Relaxed surfaces of ScGeSr2 (I4/mmm)

Miller indices refer to the conventional cell with roughly a = 4.4 Å, c = 27.4 Å. A slab's termination, or an adsorbate's site, needn't be the most stable one. Unless it was free, the lattice is the bulk crystal's, which may come from another functional.

A (001) slab (2 Ge, 2 Sc and 4 Sr atoms), relaxed in r2SCAN with the first 2 atoms held:
8
Lattice="4.487 0 0 0 4.487 0 0 0 26.4723" pbc="T T F"
Ge 2.243 2.243 12.394
Sr 0 0 13.334
Sr 0 0 7.664
Ge 2.243 2.243 8.669
Sc 2.243 0 10.507
Sc 0 2.243 10.507
Sr 2.243 2.243 15.9
Sr 0 0 18.732

A (001) slab (2 Ge, 2 Sc and 4 Sr atoms), relaxed in r2SCAN:
8
Lattice="4.487 0 0 0 4.487 0 0 0 26.228" pbc="T T F"
Sr 0 0 7.761
Sr 2.243 2.243 10.312
Ge 0 0 11.235
Sc 2.243 0 13.114
Sc 0 2.243 13.114
Ge 0 0 14.993
Sr 2.243 2.243 15.916
Sr 0 0 18.467
